Relaxed surfaces of InTlS2 (R-3m)

Miller indices refer to the conventional cell with roughly a = 3.8 Å, c = 22.0 Å. A slab's termination, or an adsorbate's site, needn't be the most stable one. Unless it was free, the lattice is the bulk crystal's, which may come from another functional.

A (0001) slab (4 In, 8 S and 4 Tl atoms), relaxed in r2SCAN+rVV10:
16
Lattice="3.8471 0 0 0 6.6634 0 0 0 29.253" pbc="T T F"
Tl 0 0.043 7.558
S 1.924 5.577 9.449
S 0 2.215 9.486
In 1.924 1.136 10.901
In 0 4.423 10.927
S 0 6.644 12.348
S 1.924 3.352 12.36
Tl 1.924 5.569 14.573
Tl 0 2.204 14.68
S 1.924 1.13 16.905
S 0 4.422 16.893
In 1.924 3.351 18.326
In 0 6.638 18.352
S 0 2.197 19.804
S 1.924 5.559 19.767
Tl 1.924 1.068 21.695

A (0001) slab (2 In, 4 S and 2 Tl atoms), relaxed in r2SCAN+rVV10 with the first 3 atoms held:
8
Lattice="3.8471 0 0 -1.9235 3.3317 0 0 0 26.9789" pbc="T T F"
In 1.924 1.111 10.913
S 0 0 12.352
Tl 0 2.221 14.627
Tl 0 0 7.376
S 0 2.221 9.276
S 1.924 1.111 16.493
In 0 0 18.195
S 0 2.221 19.411

A (10-14) slab (5 In, 10 S and 5 Tl atoms), relaxed in r2SCAN+rVV10:
20
Lattice="3.8471 0 0 0 8.6537 0 0 0 26.2654" pbc="T T F"
S 0 5.083 7.196
Tl 1.924 2.389 7.254
S 0 8.569 7.549
In 1.924 6.714 7.669
In 0 0.066 10.201
Tl 0 4.356 10.212
S 1.924 6.89 10.2
S 1.924 1.853 10.351
S 0 8.611 12.861
In 1.924 1.71 13.133
Tl 1.924 6.037 13.133
S 0 3.463 13.404
S 1.924 1.567 15.914
In 0 3.355 16.065
S 1.924 5.185 16.065
Tl 0 7.719 16.054
In 1.924 5.36 18.596
S 0 3.505 18.717
Tl 1.924 1.031 19.011
S 0 6.991 19.07

A (10-17) slab (14 In, 28 S and 14 Tl atoms), relaxed in r2SCAN+rVV10:
56
Lattice="7.6942 0 0 -1.9235 10.7511 0 0 0 30.5099" pbc="T T F"
Tl -0.003 7.179 7.316
S 1.891 5.123 8.128
S 5.804 5.098 8.118
S 1.932 1.675 8.613
S 5.763 1.661 8.665
In 0.004 3.376 8.726
In 3.846 3.374 8.693
Tl 1.941 10.024 9.347
Tl 5.752 10.005 9.391
S -0.007 7.696 10.272
S 3.854 7.709 10.293
In 1.936 5.943 10.622
In 5.759 5.935 10.622
S 0 4.165 11.144
S 3.846 4.17 11.104
Tl 1.924 1.736 11.778
Tl 5.77 1.749 11.807
S 1.917 10.142 12.568
S 5.777 10.146 12.57
In 3.846 8.356 12.849
In 0.001 8.364 12.903
S 1.915 6.583 13.168
S 5.779 6.584 13.18
Tl -0.001 4.207 14.17
Tl 3.849 4.166 14.188
S 1.924 1.776 15.029
S 5.77 1.781 15.061
In 3.852 0 15.251
In 7.689 0 15.259
S 3.848 8.97 15.449
S -0.001 8.975 15.481
Tl 1.924 6.544 16.339
Tl 5.769 6.585 16.322
S 0.008 4.168 17.342
S 3.839 4.167 17.33
In 1.923 2.387 17.607
In 5.771 2.395 17.661
S 0.007 0.609 17.942
S 3.84 0.605 17.94
Tl -0.001 9.015 18.732
Tl 3.848 9.002 18.703
S 1.924 6.586 19.366
S 5.771 6.581 19.406
In -0.012 4.808 19.888
In 3.859 4.817 19.887
S 5.764 3.042 20.217
S 1.93 3.055 20.238
Tl 3.865 0.746 21.119
Tl -0.018 0.727 21.163
In 1.919 7.375 21.784
In 5.772 7.377 21.817
S 3.854 9.09 21.845
S -0.008 9.076 21.897
S 0.033 5.628 22.382
S 3.814 5.653 22.392
Tl 1.927 3.572 23.194

A (0 1 -1 11) slab (14 In, 28 S and 14 Tl atoms), relaxed in r2SCAN+rVV10:
56
Lattice="7.6942 0 0 1.9235 14.2964 0 0 0 26.5149" pbc="T T F"
S 3.848 13.086 6.914
S 7.692 13.112 6.919
Tl 7.693 5.864 7.447
S 3.848 8.708 7.994
S 7.694 8.745 7.987
In 3.849 11.143 8.275
In 7.693 11.203 8.32
Tl 1.939 14.258 8.59
Tl 5.754 14.26 8.584
Tl 1.935 2.922 9.246
Tl 5.759 2.917 9.245
S 1.899 5.902 9.716
S 5.795 5.899 9.717
In 1.944 8.498 9.786
In 5.75 8.496 9.787
S 1.929 11.262 9.937
S 5.765 11.264 9.941
S 3.847 3.143 11.411
S 7.694 3.135 11.409
In 3.846 5.757 11.616
In 7.695 5.776 11.591
S 3.847 8.388 11.608
S 7.693 8.43 11.587
Tl 3.839 11.739 12.481
Tl 7.703 11.718 12.462
S 1.921 0.391 13.158
S 5.774 0.391 13.158
In 1.909 2.973 13.257
In 5.785 2.969 13.258
S 1.92 5.551 13.357
S 5.773 5.551 13.357
Tl 5.779 8.5 14.034
Tl 1.915 8.52 14.053
In 3.848 0.185 14.899
In 7.693 0.166 14.924
S 1.924 11.808 14.928
S 5.771 11.851 14.907
S 3.847 2.799 15.103
S 7.694 2.807 15.105
S 3.852 8.974 16.574
S 7.689 8.976 16.578
In 3.867 11.742 16.728
In 7.674 11.74 16.729
S 1.899 0.043 16.798
S 5.795 0.04 16.799
Tl 1.936 3.025 17.27
Tl 5.759 3.02 17.269
Tl 3.864 5.978 17.931
Tl 7.679 5.98 17.925
In 1.925 9.036 18.195
In 5.769 9.095 18.24
S 1.924 11.493 18.528
S 5.77 11.53 18.521
Tl 7.695 0.077 19.068
S 1.925 7.127 19.596
S 5.769 7.152 19.6
